Relaxed structures from a DFT study of an adlayer of NO on Si-terminated ZrSi2(021) (axes c < a < b)

They can include metastable forms and reference structures, such as a clean host or a free molecule. Learned potentials proposed many of the starting structures, and made any amorphous part.

A slab (8 N, 8 O, 36 Si and 18 Zr atoms), relaxed in rev-vdW-DF2 with the first 30 atoms held:
70
Lattice="9.9472 0 0 -3.7619 9.2084 0 0 0 25" pbc="T T F"
Si 2.498 0.55 6
Si 4.559 3.619 6
Si 6.621 6.689 6
Si 7.399 1.712 6.352
Si -0.487 4.781 6.352
Si 1.575 7.851 6.352
Zr 9.669 0.187 7.045
Zr 1.783 3.256 7.045
Zr 3.845 6.326 7.045
Zr 4.782 1.242 7.301
Zr 6.844 4.311 7.301
Zr -1.041 7.381 7.301
Si -0.833 2.787 7.994
Si 1.229 5.856 7.994
Si 3.291 8.926 7.994
Si 2.007 0.879 8.345
Si 4.068 3.949 8.345
Si 6.13 7.018 8.345
Si 5.917 2.707 9.291
Si -1.969 5.777 9.291
Si 0.093 8.846 9.291
Si 8.756 0.8 9.642
Si 0.871 3.869 9.642
Si 2.932 6.939 9.642
Zr 3.141 2.345 10.335
Zr 5.202 5.414 10.335
Zr -2.683 8.484 10.335
Zr 6.14 0.33 10.591
Zr 8.202 3.4 10.591
Zr 0.316 6.469 10.591
Si 4.654 8.015 11.278
Si 0.488 1.874 11.369
Si 2.557 4.937 11.398
Si 5.453 3.089 11.621
Si -2.364 6.039 11.633
Si -0.391 9.144 11.574
Si 7.197 1.843 12.61
Si 1.441 7.994 12.574
Si -0.548 4.841 12.734
Si 2.224 2.747 12.88
Si 4.299 5.968 12.919
Si -3.694 9.069 12.879
Zr 4.573 1.343 13.411
Zr -1.26 7.635 13.649
Zr 6.584 4.562 13.821
Zr 3.751 8.683 13.864
Zr -0.686 2.42 14.211
Zr 1.848 5.847 14.169
Si 3.918 3.837 14.49
N 7.011 6.533 14.627
N 1.544 2.719 14.668
Si 2.563 1.259 15.081
N -2.102 9.012 15.146
N -0.084 6.493 15.164
N 7.795 1.264 15.338
Si 6.219 2.011 15.335
O 2.272 3.891 15.298
N 2.474 7.607 15.27
Si 5.808 7.661 15.258
Si 0.949 8.442 15.404
N 5.163 4.507 15.492
Si -0.897 4.959 15.552
O 7.464 5.561 15.709
N 4.892 0.92 15.901
O 2.688 6.408 15.973
O 8.937 1.642 16.093
O 6.055 3.49 16.115
O -3.092 8.71 16.103
O 3.607 1.507 16.431
O 0.017 7.457 16.381

A slab (8 N, 8 O, 36 Si and 18 Zr atoms), relaxed in rev-vdW-DF2 with the first 30 atoms held:
70
Lattice="9.9472 0 0 -3.7619 9.2084 0 0 0 25" pbc="T T F"
Si 2.498 0.55 6
Si 4.559 3.619 6
Si 6.621 6.689 6
Si 7.399 1.712 6.352
Si -0.487 4.781 6.352
Si 1.575 7.851 6.352
Zr 9.669 0.187 7.045
Zr 1.783 3.256 7.045
Zr 3.845 6.326 7.045
Zr 4.782 1.242 7.301
Zr 6.844 4.311 7.301
Zr -1.041 7.381 7.301
Si -0.833 2.787 7.994
Si 1.229 5.856 7.994
Si 3.291 8.926 7.994
Si 2.007 0.879 8.345
Si 4.068 3.949 8.345
Si 6.13 7.018 8.345
Si 5.917 2.707 9.291
Si -1.969 5.777 9.291
Si 0.093 8.846 9.291
Si 8.756 0.8 9.642
Si 0.871 3.869 9.642
Si 2.932 6.939 9.642
Zr 3.141 2.345 10.335
Zr 5.202 5.414 10.335
Zr -2.683 8.484 10.335
Zr 6.14 0.33 10.591
Zr 8.202 3.4 10.591
Zr 0.316 6.469 10.591
Si 2.612 4.985 11.256
Si 4.639 8.005 11.289
Si 0.495 1.852 11.385
Si 5.463 3.104 11.627
Si -0.406 9.112 11.608
Si -2.391 6.068 11.66
Si -0.595 4.782 12.623
Si 7.197 1.853 12.67
Si 2.188 2.994 12.735
Si 1.455 7.961 12.666
Si 4.267 6.011 12.956
Si -3.551 9.135 13.041
Zr 4.528 1.394 13.379
Zr -1.152 7.525 13.73
Zr 6.568 4.566 13.797
Zr 1.714 5.489 13.857
Zr 3.775 8.675 13.881
Zr -0.568 2.531 14.329
Si 3.842 3.806 14.503
N 1.404 0.075 14.682
N 7.107 6.465 14.778
Si 2.479 1.437 15.087
N 0.058 6.224 15.1
Si 1.436 8.41 15.202
Si 6.181 2.023 15.283
Si 5.817 7.588 15.264
N 7.785 1.345 15.355
N 1.426 2.808 15.4
N 5.116 4.575 15.433
O 2.316 3.978 15.489
N 4.843 0.866 15.728
O -0.017 7.595 15.731
Si -1.027 4.981 15.765
O -3.158 8.862 15.851
O 6.088 3.564 15.987
O 8.842 1.8 16.181
O 7.551 5.855 16.17
O 3.556 1.212 16.403
N -0.282 4.586 17.427
O -0.631 3.774 18.22

A slab (9 N, 9 O, 36 Si and 18 Zr atoms), relaxed in rev-vdW-DF2 with the first 30 atoms held:
72
Lattice="9.9472 0 0 -3.7619 9.2084 0 0 0 25" pbc="T T F"
Si 2.498 0.55 6
Si 4.559 3.619 6
Si 6.621 6.689 6
Si 7.399 1.712 6.352
Si -0.487 4.781 6.352
Si 1.575 7.851 6.352
Zr 9.669 0.187 7.045
Zr 1.783 3.256 7.045
Zr 3.845 6.326 7.045
Zr 4.782 1.242 7.301
Zr 6.844 4.311 7.301
Zr -1.041 7.381 7.301
Si -0.833 2.787 7.994
Si 1.229 5.856 7.994
Si 3.291 8.926 7.994
Si 2.007 0.879 8.345
Si 4.068 3.949 8.345
Si 6.13 7.018 8.345
Si 5.917 2.707 9.291
Si -1.969 5.777 9.291
Si 0.093 8.846 9.291
Si 8.756 0.8 9.642
Si 0.871 3.869 9.642
Si 2.932 6.939 9.642
Zr 3.141 2.345 10.335
Zr 5.202 5.414 10.335
Zr -2.683 8.484 10.335
Zr 6.14 0.33 10.591
Zr 8.202 3.4 10.591
Zr 0.316 6.469 10.591
Si 2.586 4.952 11.326
Si 4.596 7.984 11.28
Si 0.509 1.845 11.421
Si 5.526 3.094 11.554
Si 3.354 0.003 11.653
Si -2.395 6.126 11.675
Si 1.335 7.961 12.632
Si 7.25 1.849 12.673
Si -0.67 4.83 12.695
Si 6.19 8.94 12.811
Si 2.209 2.961 12.855
Si 4.228 5.988 12.878
Zr 4.707 1.592 13.47
Zr 6.622 4.447 13.747
Zr 3.592 8.491 13.839
Zr 1.518 5.612 13.938
Zr -1.413 7.871 13.92
Zr -0.248 2.075 14.273
N 4.793 3.512 14.678
N 1.596 0.747 14.817
N 6.95 6.518 14.788
N 7.913 0.939 15.13
Si 3.849 4.945 15.052
Si 1.069 8.743 15.095
Si 6.047 8.082 15.236
Si 2.858 1.889 15.305
N 8.348 3.611 15.259
Si -0.691 5.108 15.286
N 2.314 4.477 15.649
O -1.724 6.421 15.644
N 4.488 7.465 15.64
O 5.855 3.579 15.693
N 1.647 7.15 15.705
O -2.378 8.793 15.724
O 9.167 0.641 15.821
N 5.249 1.091 15.925
Si 6.763 2.102 15.855
O 1.835 3.13 15.853
O 4.5 6.104 16.051
O 3.995 1.646 16.571
O 7.926 3.042 16.66
O 1.918 6.958 16.896

A slab (10 N, 10 O, 36 Si and 18 Zr atoms), relaxed in rev-vdW-DF2 with the first 30 atoms held:
74
Lattice="9.9472 0 0 -3.7619 9.2084 0 0 0 25" pbc="T T F"
Si 2.498 0.55 6
Si 4.559 3.619 6
Si 6.621 6.689 6
Si 7.399 1.712 6.352
Si -0.487 4.781 6.352
Si 1.575 7.851 6.352
Zr 9.669 0.187 7.045
Zr 1.783 3.256 7.045
Zr 3.845 6.326 7.045
Zr 4.782 1.242 7.301
Zr 6.844 4.311 7.301
Zr -1.041 7.381 7.301
Si -0.833 2.787 7.994
Si 1.229 5.856 7.994
Si 3.291 8.926 7.994
Si 2.007 0.879 8.345
Si 4.068 3.949 8.345
Si 6.13 7.018 8.345
Si 5.917 2.707 9.291
Si -1.969 5.777 9.291
Si 0.093 8.846 9.291
Si 8.756 0.8 9.642
Si 0.871 3.869 9.642
Si 2.932 6.939 9.642
Zr 3.141 2.345 10.335
Zr 5.202 5.414 10.335
Zr -2.683 8.484 10.335
Zr 6.14 0.33 10.591
Zr 8.202 3.4 10.591
Zr 0.316 6.469 10.591
Si 2.589 4.956 11.287
Si 4.586 7.99 11.328
Si 0.532 1.845 11.416
Si 3.333 0.014 11.64
Si 5.513 3.092 11.564
Si -2.386 6.126 11.675
Si 1.267 8.026 12.644
Si 7.244 1.853 12.712
Si -0.663 4.823 12.674
Si 2.27 2.972 12.847
Si 6.223 8.93 12.832
Si 4.242 5.982 12.867
Zr 4.705 1.539 13.475
Zr 6.591 4.471 13.744
Zr 1.544 5.607 13.827
Zr -1.341 7.879 13.997
Zr 3.522 8.415 13.952
Zr -0.144 2.143 14.23
N 4.753 3.57 14.706
N 1.688 0.743 14.808
N 7.006 6.506 14.806
N 7.975 0.977 15.006
Si 3.79 5.011 15.101
N 2.006 7.357 15.111
Si 6.102 8.092 15.208
Si 2.878 1.955 15.287
N 8.44 3.635 15.282
Si -0.65 5.152 15.382
Si 0.88 8.578 15.642
O 9.207 0.684 15.727
Si 6.791 2.13 15.716
O 5.855 3.602 15.693
N 2.212 4.549 15.744
O -1.732 6.419 15.74
N 4.573 7.5 15.704
N 5.288 1.095 15.764
O 1.812 3.139 15.84
O -2.359 8.826 15.756
O 4.511 6.131 16.096
O 4.031 1.634 16.522
O 7.936 3.023 16.609
O 1.778 7.585 16.676
N 0.409 4.952 17.14
O 0.358 5.755 17.981

A slab (10 N, 10 O, 36 Si and 18 Zr atoms), relaxed in rev-vdW-DF2 with the first 30 atoms held:
74
Lattice="9.9472 0 0 -3.7619 9.2084 0 0 0 25" pbc="T T F"
Si 2.498 0.55 6
Si 4.559 3.619 6
Si 6.621 6.689 6
Si 7.399 1.712 6.352
Si -0.487 4.781 6.352
Si 1.575 7.851 6.352
Zr 9.669 0.187 7.045
Zr 1.783 3.256 7.045
Zr 3.845 6.326 7.045
Zr 4.782 1.242 7.301
Zr 6.844 4.311 7.301
Zr -1.041 7.381 7.301
Si -0.833 2.787 7.994
Si 1.229 5.856 7.994
Si 3.291 8.926 7.994
Si 2.007 0.879 8.345
Si 4.068 3.949 8.345
Si 6.13 7.018 8.345
Si 5.917 2.707 9.291
Si -1.969 5.777 9.291
Si 0.093 8.846 9.291
Si 8.756 0.8 9.642
Si 0.871 3.869 9.642
Si 2.932 6.939 9.642
Zr 3.141 2.345 10.335
Zr 5.202 5.414 10.335
Zr -2.683 8.484 10.335
Zr 6.14 0.33 10.591
Zr 8.202 3.4 10.591
Zr 0.316 6.469 10.591
Si 0.581 1.853 11.279
Si 2.57 4.92 11.269
Si 4.609 8.039 11.275
Si 5.538 3.114 11.593
Si -2.242 6.028 11.672
Si -0.484 9.198 11.746
Si 7.239 1.976 12.689
Si 1.336 7.938 12.695
Si 2.17 2.888 12.849
Si -0.317 3.634 12.83
Si 4.038 6.07 12.822
Si 6.253 8.849 12.884
Zr 4.545 1.621 13.537
Zr 1.511 5.356 13.792
Zr 3.594 8.71 13.846
Zr 6.476 5.132 13.939
N 6.648 7.424 13.943
Zr -1.195 7.619 14.186
N 1.516 8.872 14.3
N -0.391 3.776 14.585
N 4.971 3.529 14.708
Si 3.905 4.914 14.955
O -2.047 5.905 15.341
Si 5.911 8.426 15.289
N 7.814 1.101 15.376
Si -0.527 5.3 15.473
O 6.196 3.512 15.569
N 2.37 4.606 15.604
O 5.004 6.005 15.616
N 4.524 7.419 15.572
O -2.509 8.911 15.848
Si 0.737 9.172 15.78
Si 2.879 1.886 15.899
O -0.163 7.901 16.117
N 1.352 1.107 16.195
O 8.858 0.49 16.294
Zr -0.295 2.46 16.291
O 2.034 3.366 16.283
Si 6.746 2.093 16.397
N 5.276 1.196 16.741
O 4.104 2.016 17.147
N -0.236 4.562 17.138
O 7.845 2.684 17.4
O -0.242 5.17 18.201

A slab (10 N, 10 O, 36 Si and 18 Zr atoms), relaxed in rev-vdW-DF2 with the first 30 atoms held:
74
Lattice="9.9472 0 0 -3.7619 9.2084 0 0 0 25" pbc="T T F"
Si 2.498 0.55 6
Si 4.559 3.619 6
Si 6.621 6.689 6
Si 7.399 1.712 6.352
Si -0.487 4.781 6.352
Si 1.575 7.851 6.352
Zr 9.669 0.187 7.045
Zr 1.783 3.256 7.045
Zr 3.845 6.326 7.045
Zr 4.782 1.242 7.301
Zr 6.844 4.311 7.301
Zr -1.041 7.381 7.301
Si -0.833 2.787 7.994
Si 1.229 5.856 7.994
Si 3.291 8.926 7.994
Si 2.007 0.879 8.345
Si 4.068 3.949 8.345
Si 6.13 7.018 8.345
Si 5.917 2.707 9.291
Si -1.969 5.777 9.291
Si 0.093 8.846 9.291
Si 8.756 0.8 9.642
Si 0.871 3.869 9.642
Si 2.932 6.939 9.642
Zr 3.141 2.345 10.335
Zr 5.202 5.414 10.335
Zr -2.683 8.484 10.335
Zr 6.14 0.33 10.591
Zr 8.202 3.4 10.591
Zr 0.316 6.469 10.591
Si 2.587 4.949 11.316
Si 4.6 7.989 11.277
Si 0.507 1.838 11.42
Si 5.536 3.096 11.554
Si 3.347 0.002 11.664
Si -2.379 6.119 11.679
Si 1.354 7.963 12.608
Si 7.261 1.857 12.684
Si -0.644 4.795 12.671
Si 2.206 2.944 12.845
Si 6.193 8.922 12.825
Si 4.232 5.985 12.887
Zr 4.711 1.597 13.468
Zr 6.631 4.457 13.757
Zr 3.595 8.49 13.841
Zr 1.503 5.601 13.895
Zr -1.412 7.82 13.924
Zr -0.235 2.078 14.296
N 4.81 3.531 14.682
N 1.582 0.707 14.791
N 6.972 6.47 14.837
N 7.909 0.945 15.14
Si 3.808 4.935 15.056
Si 1.071 8.759 15.081
Si 6.041 8.038 15.235
Si 2.855 1.837 15.284
N 8.449 3.619 15.375
Si -0.635 5.131 15.513
N 2.252 4.433 15.605
N 1.472 7.127 15.646
O 5.883 3.572 15.685
O -1.729 6.423 15.733
N 4.468 7.456 15.655
O -2.389 8.77 15.711
O 9.163 0.636 15.828
O 1.798 3.071 15.81
Si 6.76 2.085 15.893
N 5.244 1.085 15.959
O 4.442 6.089 16.072
O 3.982 1.644 16.58
O 7.916 3.025 16.712
O 1.512 6.86 16.888
N 0.237 5.107 17.421
O -0.41 5.55 18.29

A slab (11 N, 11 O, 36 Si and 18 Zr atoms), relaxed in rev-vdW-DF2 with the first 30 atoms held:
76
Lattice="9.9472 0 0 -3.7619 9.2084 0 0 0 25" pbc="T T F"
Si 2.498 0.55 6
Si 4.559 3.619 6
Si 6.621 6.689 6
Si 7.399 1.712 6.352
Si -0.487 4.781 6.352
Si 1.575 7.851 6.352
Zr 9.669 0.187 7.045
Zr 1.783 3.256 7.045
Zr 3.845 6.326 7.045
Zr 4.782 1.242 7.301
Zr 6.844 4.311 7.301
Zr -1.041 7.381 7.301
Si -0.833 2.787 7.994
Si 1.229 5.856 7.994
Si 3.291 8.926 7.994
Si 2.007 0.879 8.345
Si 4.068 3.949 8.345
Si 6.13 7.018 8.345
Si 5.917 2.707 9.291
Si -1.969 5.777 9.291
Si 0.093 8.846 9.291
Si 8.756 0.8 9.642
Si 0.871 3.869 9.642
Si 2.932 6.939 9.642
Zr 3.141 2.345 10.335
Zr 5.202 5.414 10.335
Zr -2.683 8.484 10.335
Zr 6.14 0.33 10.591
Zr 8.202 3.4 10.591
Zr 0.316 6.469 10.591
Si 0.475 1.873 11.314
Si 4.658 8.007 11.319
Si 2.541 4.886 11.402
Si -2.375 6.143 11.635
Si -0.344 9.152 11.566
Si 5.362 3.193 11.847
Si 1.555 7.843 12.437
Si -0.539 4.832 12.538
Si 7.242 1.797 12.557
Si 2.07 2.862 12.788
Si 4.077 6.1 12.903
Si 6.171 9.044 12.865
Zr 4.497 1.381 13.618
Zr -1.044 7.584 13.674
N 5.086 3.421 13.809
Zr 6.757 4.795 13.781
Zr 3.575 8.678 13.913
Zr -0.559 2.462 13.992
Zr 1.525 5.524 14.108
N 1.221 7.777 14.204
N 2.71 0.329 14.49
N 4.873 5.701 14.588
N -2.564 6.662 14.973
Si 6.227 7.961 14.97
Si 2.05 1.945 15.082
N 8.29 3.994 15.1
Si 4.281 3.9 15.336
O 4.774 7.055 15.282
N 5.656 0.791 15.532
N 0.462 1.359 15.527
N 2.692 4.596 15.527
O 3.623 2.288 15.569
O 1.57 3.64 15.652
O -0.685 8.726 15.708
N 6.977 0.172 15.93
O 7.937 2.78 15.887
Si -0.732 5.377 15.912
Si 0.992 8.413 15.877
O 0.275 0.017 16.031
O -2.064 6.345 16.337
Si 6.429 2.208 16.362
O 5.523 3.571 16.49
O 1.198 7.331 16.963
O 7.155 0.9 17.192
N -0.418 4.833 17.691
O 0.548 4.411 18.218

A slab (11 N, 11 O, 36 Si and 18 Zr atoms), relaxed in rev-vdW-DF2 with the first 30 atoms held:
76
Lattice="9.9472 0 0 -3.7619 9.2084 0 0 0 25" pbc="T T F"
Si 2.498 0.55 6
Si 4.559 3.619 6
Si 6.621 6.689 6
Si 7.399 1.712 6.352
Si -0.487 4.781 6.352
Si 1.575 7.851 6.352
Zr 9.669 0.187 7.045
Zr 1.783 3.256 7.045
Zr 3.845 6.326 7.045
Zr 4.782 1.242 7.301
Zr 6.844 4.311 7.301
Zr -1.041 7.381 7.301
Si -0.833 2.787 7.994
Si 1.229 5.856 7.994
Si 3.291 8.926 7.994
Si 2.007 0.879 8.345
Si 4.068 3.949 8.345
Si 6.13 7.018 8.345
Si 5.917 2.707 9.291
Si -1.969 5.777 9.291
Si 0.093 8.846 9.291
Si 8.756 0.8 9.642
Si 0.871 3.869 9.642
Si 2.932 6.939 9.642
Zr 3.141 2.345 10.335
Zr 5.202 5.414 10.335
Zr -2.683 8.484 10.335
Zr 6.14 0.33 10.591
Zr 8.202 3.4 10.591
Zr 0.316 6.469 10.591
Si 0.514 1.861 11.333
Si 2.559 4.98 11.265
Si 4.626 7.966 11.367
Si 5.577 3.085 11.578
Si -0.404 9.196 11.625
Si 7.476 6.024 11.678
Si 7.536 1.676 12.437
Si -0.606 4.809 12.578
Si 1.343 8.037 12.748
Si 2.148 2.91 12.788
Si 6.273 8.953 12.935
Si 4.149 6.053 13.013
Zr 4.693 1.587 13.469
Zr -1.255 7.414 13.57
N 2.608 1.722 13.983
Zr 6.955 4.183 13.999
Zr 1.499 5.503 13.964
N 6.917 1.809 14.075
Zr 3.594 8.696 14.057
Zr -0.001 2.218 14.35
N 5.025 3.537 14.711
N 4.785 6.879 14.681
Si 6.338 7.603 14.969
Si 3.771 4.657 15.108
N 7.393 6.201 15.065
Si 0.799 8.648 15.245
N -1.395 3.508 15.437
O -0.859 8.765 15.42
N 2.222 4.167 15.546
N 1.408 7.047 15.599
Si 2.356 1.28 15.654
N 0.663 0.841 15.828
Si 6.681 1.702 15.832
O 5.972 3.404 15.83
N 4.917 1.043 15.892
O 1.578 2.971 15.924
Si -0.512 4.991 15.933
O 4.348 6.053 15.851
O 7.206 0.123 15.976
O -3.474 8.719 16.189
O -1.739 6.119 16.266
O 8.109 2.49 16.427
O 3.769 1.701 16.515
O 1.345 6.786 16.877
N 0.042 4.965 17.741
O 0.867 4.302 18.258

A slab (11 N, 11 O, 36 Si and 18 Zr atoms), relaxed in rev-vdW-DF2 with the first 30 atoms held:
76
Lattice="9.9472 0 0 -3.7619 9.2084 0 0 0 25" pbc="T T F"
Si 2.498 0.55 6
Si 4.559 3.619 6
Si 6.621 6.689 6
Si 7.399 1.712 6.352
Si -0.487 4.781 6.352
Si 1.575 7.851 6.352
Zr 9.669 0.187 7.045
Zr 1.783 3.256 7.045
Zr 3.845 6.326 7.045
Zr 4.782 1.242 7.301
Zr 6.844 4.311 7.301
Zr -1.041 7.381 7.301
Si -0.833 2.787 7.994
Si 1.229 5.856 7.994
Si 3.291 8.926 7.994
Si 2.007 0.879 8.345
Si 4.068 3.949 8.345
Si 6.13 7.018 8.345
Si 5.917 2.707 9.291
Si -1.969 5.777 9.291
Si 0.093 8.846 9.291
Si 8.756 0.8 9.642
Si 0.871 3.869 9.642
Si 2.932 6.939 9.642
Zr 3.141 2.345 10.335
Zr 5.202 5.414 10.335
Zr -2.683 8.484 10.335
Zr 6.14 0.33 10.591
Zr 8.202 3.4 10.591
Zr 0.316 6.469 10.591
Si 2.534 4.929 11.06
Si 0.499 1.899 11.32
Si 4.622 7.993 11.282
Si -0.326 9.119 11.55
Si 5.513 3.065 11.585
Si -2.359 6.053 11.786
Si 7.421 1.744 12.44
Si 1.571 7.654 12.581
Si 2.183 2.551 12.935
Si -0.419 4.985 12.865
Si 3.697 6.155 12.869
Si 6.108 8.968 12.923
Zr 4.686 1.347 13.488
Zr -1.178 7.86 13.792
N 2.587 1.119 13.947
Zr 6.765 4.227 13.914
Zr 3.477 8.801 13.976
N 6.874 1.861 14.154
N 1.064 8.235 14.266
Zr -0.459 2.268 14.352
N 4.779 3.497 14.433
Si 3.208 4.301 14.43
N 4.334 6.747 14.547
Si 5.939 7.498 14.786
N 7.197 6.312 14.907
Zr 1.276 6.092 15.356
O 3.591 5.82 15.484
N 0.371 0.728 15.618
Si 2.123 1.117 15.646
O 1.226 2.847 15.612
O 5.624 3.589 15.637
N 8.26 3.598 15.57
N 1.894 4.095 15.586
Si 6.317 1.88 15.877
O -0.899 8.742 15.876
O 6.53 0.144 15.982
O 5.968 8.675 15.996
Si 0.912 8.796 16.006
N 4.618 1.32 16.145
Si -1.105 5.108 16.304
O -2.452 6.112 16.381
O 3.391 1.966 16.461
O 7.719 2.564 16.552
O 1.155 7.409 16.836
N -0.604 4.593 18.009
O -0.623 5.286 18.984

A slab (11 N, 11 O, 36 Si and 18 Zr atoms), relaxed in rev-vdW-DF2 with the first 30 atoms held:
76
Lattice="9.9472 0 0 -3.7619 9.2084 0 0 0 25" pbc="T T F"
Si 2.498 0.55 6
Si 4.559 3.619 6
Si 6.621 6.689 6
Si 7.399 1.712 6.352
Si -0.487 4.781 6.352
Si 1.575 7.851 6.352
Zr 9.669 0.187 7.045
Zr 1.783 3.256 7.045
Zr 3.845 6.326 7.045
Zr 4.782 1.242 7.301
Zr 6.844 4.311 7.301
Zr -1.041 7.381 7.301
Si -0.833 2.787 7.994
Si 1.229 5.856 7.994
Si 3.291 8.926 7.994
Si 2.007 0.879 8.345
Si 4.068 3.949 8.345
Si 6.13 7.018 8.345
Si 5.917 2.707 9.291
Si -1.969 5.777 9.291
Si 0.093 8.846 9.291
Si 8.756 0.8 9.642
Si 0.871 3.869 9.642
Si 2.932 6.939 9.642
Zr 3.141 2.345 10.335
Zr 5.202 5.414 10.335
Zr -2.683 8.484 10.335
Zr 6.14 0.33 10.591
Zr 8.202 3.4 10.591
Zr 0.316 6.469 10.591
Si 0.512 1.892 11.413
Si 2.538 4.94 11.352
Si 4.643 8.014 11.401
Si 5.527 3.023 11.569
Si -0.319 9.165 11.576
Si -2.345 6.092 11.651
Si -0.594 4.606 12.646
Si 1.464 7.9 12.585
Si 7.308 1.875 12.686
Si 2.178 3.012 12.848
Si 4.139 5.945 12.89
Si -3.667 9.104 12.995
Zr 4.608 1.452 13.586
Zr 6.587 4.496 13.66
Zr -1.137 7.81 13.791
Zr 3.61 8.544 13.969
Zr 1.385 5.515 14.105
N 3.054 0.507 14.545
N 4.934 3.339 14.695
N 7.316 6.322 14.778
Si 3.906 4.741 14.972
Si 6.337 7.78 15.147
O 0.249 7.154 15.211
N 4.699 7.258 15.343
N 7.765 1.016 15.381
Zr -0.168 1.959 15.466
O 6.066 3.4 15.662
N 2.394 4.302 15.668
O 1.957 2.909 15.83
Si 1.531 8.155 15.796
O 4.567 5.965 15.925
Si 2.699 1.355 15.985
O -2.177 5.755 16.084
N 5.237 0.837 16.248
Si -0.753 4.866 16.208
O 8.753 0.48 16.319
Si 6.646 1.947 16.327
O -2.572 8.491 16.276
N 1.208 0.709 16.514
N -1.208 3.259 16.729
O 4.057 1.393 16.955
N 1.307 7.254 17.411
O 7.559 2.716 17.509
N 0.168 5.848 17.595
O 1.873 7.386 18.462
O 0.389 5.403 18.682

A slab (11 N, 11 O, 36 Si and 18 Zr atoms), relaxed in rev-vdW-DF2 with the first 30 atoms held:
76
Lattice="9.9472 0 0 -3.7619 9.2084 0 0 0 25" pbc="T T F"
Si 2.498 0.55 6
Si 4.559 3.619 6
Si 6.621 6.689 6
Si 7.399 1.712 6.352
Si -0.487 4.781 6.352
Si 1.575 7.851 6.352
Zr 9.669 0.187 7.045
Zr 1.783 3.256 7.045
Zr 3.845 6.326 7.045
Zr 4.782 1.242 7.301
Zr 6.844 4.311 7.301
Zr -1.041 7.381 7.301
Si -0.833 2.787 7.994
Si 1.229 5.856 7.994
Si 3.291 8.926 7.994
Si 2.007 0.879 8.345
Si 4.068 3.949 8.345
Si 6.13 7.018 8.345
Si 5.917 2.707 9.291
Si -1.969 5.777 9.291
Si 0.093 8.846 9.291
Si 8.756 0.8 9.642
Si 0.871 3.869 9.642
Si 2.932 6.939 9.642
Zr 3.141 2.345 10.335
Zr 5.202 5.414 10.335
Zr -2.683 8.484 10.335
Zr 6.14 0.33 10.591
Zr 8.202 3.4 10.591
Zr 0.316 6.469 10.591
Si 2.561 4.895 11.222
Si 0.593 1.912 11.289
Si 4.621 8.055 11.289
Si -0.401 8.976 11.659
Si 5.572 3.164 11.768
Si -2.264 6.027 11.793
Si 7.509 1.638 12.622
Si 4.301 6.082 12.732
Si 1.363 7.745 12.711
Si 9.751 0.203 12.803
Si 2.345 2.908 12.826
Si -0.036 3.578 13.075
Zr 4.651 1.202 13.488
N 5.451 3.244 13.614
N -2.169 6.314 13.596
Zr 1.992 5.402 13.956
Si 6.702 7.629 14.028
N 5.196 6.753 14.232
Zr 3.604 8.494 14.234
Zr 7.323 4.206 14.476
Si 4.303 4.256 14.464
N -0.655 3.13 14.733
N 3.662 0.154 15.023
O 5.428 5.503 15.088
Zr -0.58 7.098 15.084
O 2.283 2.608 15.52
O -2.488 8.133 15.54
N 7.497 0.93 15.598
N 3.011 3.889 15.57
N 2.853 6.512 15.553
Si 0.09 4.46 15.702
Si 1.411 8.85 15.915
O -1.314 5.36 15.997
Si 2.775 1.118 16.114
O 6.488 3.389 16.108
N 1.218 0.304 16.153
O 4.47 8.967 16.172
Zr -0.528 1.532 16.284
O 3.321 6.481 16.648
O 0.671 7.514 16.576
Si 6.692 1.96 16.854
N 5.231 1.02 16.998
N 0.403 3.405 17.221
O 3.865 1.416 17.386
O 8.02 2.001 17.785
O 0.778 3.829 18.302

A slab (36 Si and 18 Zr atoms), relaxed in rev-vdW-DF2 with the first 30 atoms held:
54
Lattice="9.9472 0 0 -3.7619 9.2084 0 0 0 25" pbc="T T F"
Si 2.498 0.55 6
Si 4.559 3.619 6
Si 6.621 6.689 6
Si 7.399 1.712 6.352
Si -0.487 4.781 6.352
Si 1.575 7.851 6.352
Zr 9.669 0.187 7.045
Zr 1.783 3.256 7.045
Zr 3.845 6.326 7.045
Zr 4.782 1.242 7.301
Zr 6.844 4.311 7.301
Zr -1.041 7.381 7.301
Si -0.833 2.787 7.994
Si 1.229 5.856 7.994
Si 3.291 8.926 7.994
Si 2.007 0.879 8.345
Si 4.068 3.949 8.345
Si 6.13 7.018 8.345
Si 5.917 2.707 9.291
Si -1.969 5.777 9.291
Si 0.093 8.846 9.291
Si 8.756 0.8 9.642
Si 0.871 3.869 9.642
Si 2.932 6.939 9.642
Zr 3.141 2.345 10.335
Zr 5.202 5.414 10.335
Zr -2.683 8.484 10.335
Zr 6.14 0.33 10.591
Zr 8.202 3.4 10.591
Zr 0.316 6.469 10.591
Si 0.538 1.912 11.325
Si 2.569 4.931 11.314
Si 4.642 8.028 11.307
Si -0.421 9.175 11.649
Si 5.392 3.053 11.692
Si -2.475 6.124 11.658
Si 7.218 1.819 12.611
Si -0.643 4.897 12.6
Si 1.43 7.952 12.595
Si 4.286 6.048 12.771
Si 2.22 2.923 12.986
Si -3.587 9.123 12.967
Zr 4.523 1.327 13.616
Zr 6.644 4.509 13.644
Zr -1.27 7.541 13.649
Zr -0.436 2.495 13.899
Zr 1.718 5.591 13.884
Zr 3.719 8.623 13.898
Si 1.777 0.993 14.543
Si 6.087 7.211 14.578
Si 6.927 1.997 14.946
Si -0.832 5.04 14.935
Si 1.169 8.121 14.931
Si 4.331 5.695 15.095
